Relaxed structures: Pm-3m ZrRu(100) on Pmc21 AlGaN2(010) [wurtzite (10-10)]

3 cells of ZrRu(100) on 2 of AlGaN2(010), with [010] along [100]; the film is strained by +4.2% and −3.5% in the plane and −0.4% along its normal. The learned potential PET-MAD placed the film on the substrate, for up to three pairs of terminations. DFT then relaxed up to 6 Å on each side of the interface, with the rest of the substrate held and the rest of the film rigid, and the same atoms of each slab alone.

The interface (16 Al, 16 Ga, 32 N, 12 Ru and 12 Zr atoms), relaxed in r2SCAN+rVV10:
88
Lattice="3.1415 0 0 0 10.1755 0 0 0 46.08" pbc="T T F"
N 0 1.965 6.581
N 0 7.053 6.581
Ga 3.141 0.17 6.795
Ga 3.141 5.258 6.795
Al 1.572 2.531 7.344
Al 1.572 7.619 7.344
N 1.571 4.422 7.45
N 1.571 9.51 7.45
N 1.57 1.895 9.185
N 1.57 6.983 9.185
Al 1.571 0.012 9.269
Al 1.571 5.1 9.269
Ga 3.141 2.53 10.113
N 3.141 4.499 10.095
Ga 3.141 7.618 10.113
N 3.141 9.587 10.095
Ga 0 0.002 11.953
N 0 1.963 11.982
Ga 0 5.09 11.953
N 0 7.051 11.982
Al 1.571 2.544 12.854
N 1.571 4.433 12.891
Al 1.571 7.632 12.854
N 1.571 9.52 12.891
N 1.571 1.889 14.619
N 1.571 6.976 14.619
Al 1.571 0 14.656
Al 1.571 5.088 14.656
N 0 4.507 15.528
N 0 9.595 15.528
Ga 0 2.546 15.557
Ga 0 7.634 15.557
Ga 0 0.002 17.388
N 0 1.963 17.417
Ga 0 5.09 17.388
N 0 7.051 17.417
Al 1.571 2.544 18.289
N 1.571 4.433 18.326
Al 1.571 7.632 18.289
N 1.571 9.52 18.326
Al 1.571 0 20.091
N 1.571 1.889 20.054
Al 1.571 5.088 20.091
N 1.571 6.976 20.054
Ga 0 2.546 20.992
N 0 4.507 20.963
Ga 0 7.634 20.992
N 0 9.595 20.963
Ga 0 0.003 22.836
N 0.001 1.954 22.832
Ga 0 5.093 22.808
N 0.001 7.054 22.849
Al 1.572 2.522 23.709
N 1.571 4.415 23.723
Al 1.571 7.647 23.723
N 1.571 9.528 23.793
N 1.571 1.877 25.46
Al 1.57 5.08 25.459
N 1.572 6.962 25.47
Al 1.57 10.152 25.588
Ga 0.001 2.571 26.473
N 3.141 4.659 26.461
Ga 0.002 7.469 26.499
N 3.141 9.493 26.552
Zr 1.579 5.31 28.352
Zr 1.582 9.103 28.416
Zr 1.575 2.094 28.733
Ru 0.003 7.205 29.873
Ru 0.003 0.409 30.195
Ru 0.002 3.845 30.165
Zr 1.575 5.552 31.671
Zr 1.575 8.875 31.695
Zr 1.575 2.135 31.844
Ru 0.004 0.395 33.349
Ru 0.004 3.861 33.342
Ru 0.005 7.204 33.286
Zr 1.576 2.123 34.981
Zr 1.576 5.515 34.981
Zr 1.576 8.907 34.981
Ru 0.003 0.425 36.528
Ru 0.003 3.817 36.528
Ru 0.003 7.209 36.528
Zr 1.575 2.118 38.259
Zr 1.575 5.51 38.259
Zr 1.575 8.902 38.259
Ru 0.004 0.421 39.504
Ru 0.004 3.813 39.504
Ru 0.004 7.205 39.504

The strained slab of Pm-3m ZrRu(100) alone (12 Ru and 12 Zr atoms), relaxed in r2SCAN+rVV10:
24
Lattice="3.1415 0 0 0 10.1755 0 0 0 24" pbc="T T F"
Zr 1.621 2.123 6.543
Zr 1.621 5.514 6.543
Zr 1.621 8.906 6.543
Ru 0.052 0.426 8.033
Ru 0.052 3.817 8.033
Ru 0.052 7.209 8.033
Zr 1.622 2.121 9.732
Zr 1.622 5.513 9.732
Zr 1.622 8.905 9.732
Ru 0.05 0.425 11.309
Ru 0.05 3.817 11.309
Ru 0.05 7.209 11.309
Zr 1.621 2.122 12.968
Zr 1.621 5.514 12.968
Zr 1.621 8.906 12.968
Ru 0.049 0.424 14.515
Ru 0.049 3.816 14.515
Ru 0.049 7.207 14.515
Zr 1.621 2.116 16.246
Zr 1.621 5.508 16.246
Zr 1.621 8.9 16.246
Ru 0.049 0.42 17.491
Ru 0.049 3.812 17.491
Ru 0.049 7.204 17.491

The interface (16 Al, 16 Ga, 32 N, 12 Ru and 12 Zr atoms), relaxed in r2SCAN+rVV10:
88
Lattice="3.1415 0 0 0 10.1755 0 0 0 46.08" pbc="T T F"
N 0 1.965 6.571
N 0 7.053 6.571
Ga 3.141 0.17 6.785
Ga 3.141 5.258 6.785
Al 1.572 2.531 7.333
Al 1.572 7.619 7.333
N 1.571 4.422 7.44
N 1.571 9.51 7.44
N 1.57 1.895 9.175
N 1.57 6.983 9.175
Al 1.571 0.012 9.259
Al 1.571 5.1 9.259
Ga 3.141 2.53 10.103
N 3.141 4.499 10.084
Ga 3.141 7.618 10.103
N 3.141 9.587 10.084
Ga 0 0.002 11.942
Ga 0 5.09 11.942
N 0 1.963 11.971
N 0 7.051 11.971
Al 1.571 2.544 12.843
Al 1.571 7.632 12.843
N 1.571 4.433 12.881
N 1.571 9.52 12.881
Al 1.571 0 14.646
N 1.571 1.889 14.609
Al 1.571 5.088 14.646
N 1.571 6.976 14.609
Ga 0 2.546 15.547
N 0 4.507 15.518
Ga 0 7.634 15.547
N 0 9.595 15.518
Ga 0 0.002 17.377
N 0 1.963 17.407
Ga 0 5.09 17.377
N 0 7.051 17.407
Al 1.571 2.544 18.279
N 1.571 4.433 18.316
Al 1.571 7.632 18.279
N 1.571 9.52 18.316
N 1.571 1.889 20.044
N 1.571 6.976 20.044
Al 1.571 0 20.081
Al 1.571 5.088 20.081
Ga 0 2.546 20.982
N 0 4.507 20.953
Ga 0 7.634 20.982
N 0 9.595 20.953
Ga 0 0.002 22.789
N 0 1.97 22.827
N 0 7.035 22.833
Ga 0 5.086 22.851
Al 1.571 2.572 23.676
Al 1.571 7.611 23.703
N 1.571 9.502 23.684
N 1.571 4.448 23.833
N 1.571 1.848 25.397
Al 1.571 10.137 25.438
N 1.571 6.972 25.481
Al 1.571 5.074 25.685
N 0 9.598 26.243
Ga 0 2.336 26.359
Ga 0 7.669 26.425
N 0 4.536 26.614
Ru 0 9.816 28.288
Ru 0 6.071 28.395
Ru 0 3.347 28.493
Zr 1.571 8.101 29.623
Zr 1.571 1.371 29.659
Zr 1.571 4.768 30
Ru 0.001 9.831 31.41
Ru 0.001 3.014 31.521
Ru 0.001 6.498 31.498
Zr 1.571 1.334 32.992
Zr 1.571 8.173 32.986
Zr 1.571 4.749 33.11
Ru 0.002 3.056 34.677
Ru 0.002 6.448 34.677
Ru 0.002 9.84 34.677
Zr 1.577 1.364 36.282
Zr 1.577 4.755 36.282
Zr 1.577 8.147 36.282
Ru 0.002 3.056 37.965
Ru 0.002 6.448 37.965
Ru 0.002 9.84 37.965
Zr 1.575 1.365 39.491
Zr 1.575 4.757 39.491
Zr 1.575 8.149 39.491

The strained slab of Pm-3m ZrRu(100) alone (12 Ru and 12 Zr atoms), relaxed in r2SCAN+rVV10:
24
Lattice="3.1415 0 0 0 10.1755 0 0 0 25.6" pbc="T T F"
Ru 0.001 3.08 7.363
Ru 0.001 6.473 7.363
Ru 0.001 9.865 7.362
Zr 1.572 1.386 8.627
Zr 1.572 4.777 8.629
Zr 1.572 8.168 8.627
Ru 0.001 3.082 10.359
Ru 0.001 6.473 10.359
Ru 0.001 9.865 10.358
Zr 1.572 1.387 11.884
Zr 1.572 4.779 11.885
Zr 1.572 8.17 11.884
Ru 0.001 3.083 13.534
Ru 0.001 6.475 13.534
Ru 0.001 9.867 13.534
Zr 1.576 1.391 15.138
Zr 1.576 4.782 15.138
Zr 1.576 8.174 15.138
Ru 0.001 3.083 16.821
Ru 0.001 6.475 16.821
Ru 0.001 9.867 16.821
Zr 1.574 1.392 18.347
Zr 1.574 4.784 18.347
Zr 1.574 8.176 18.347
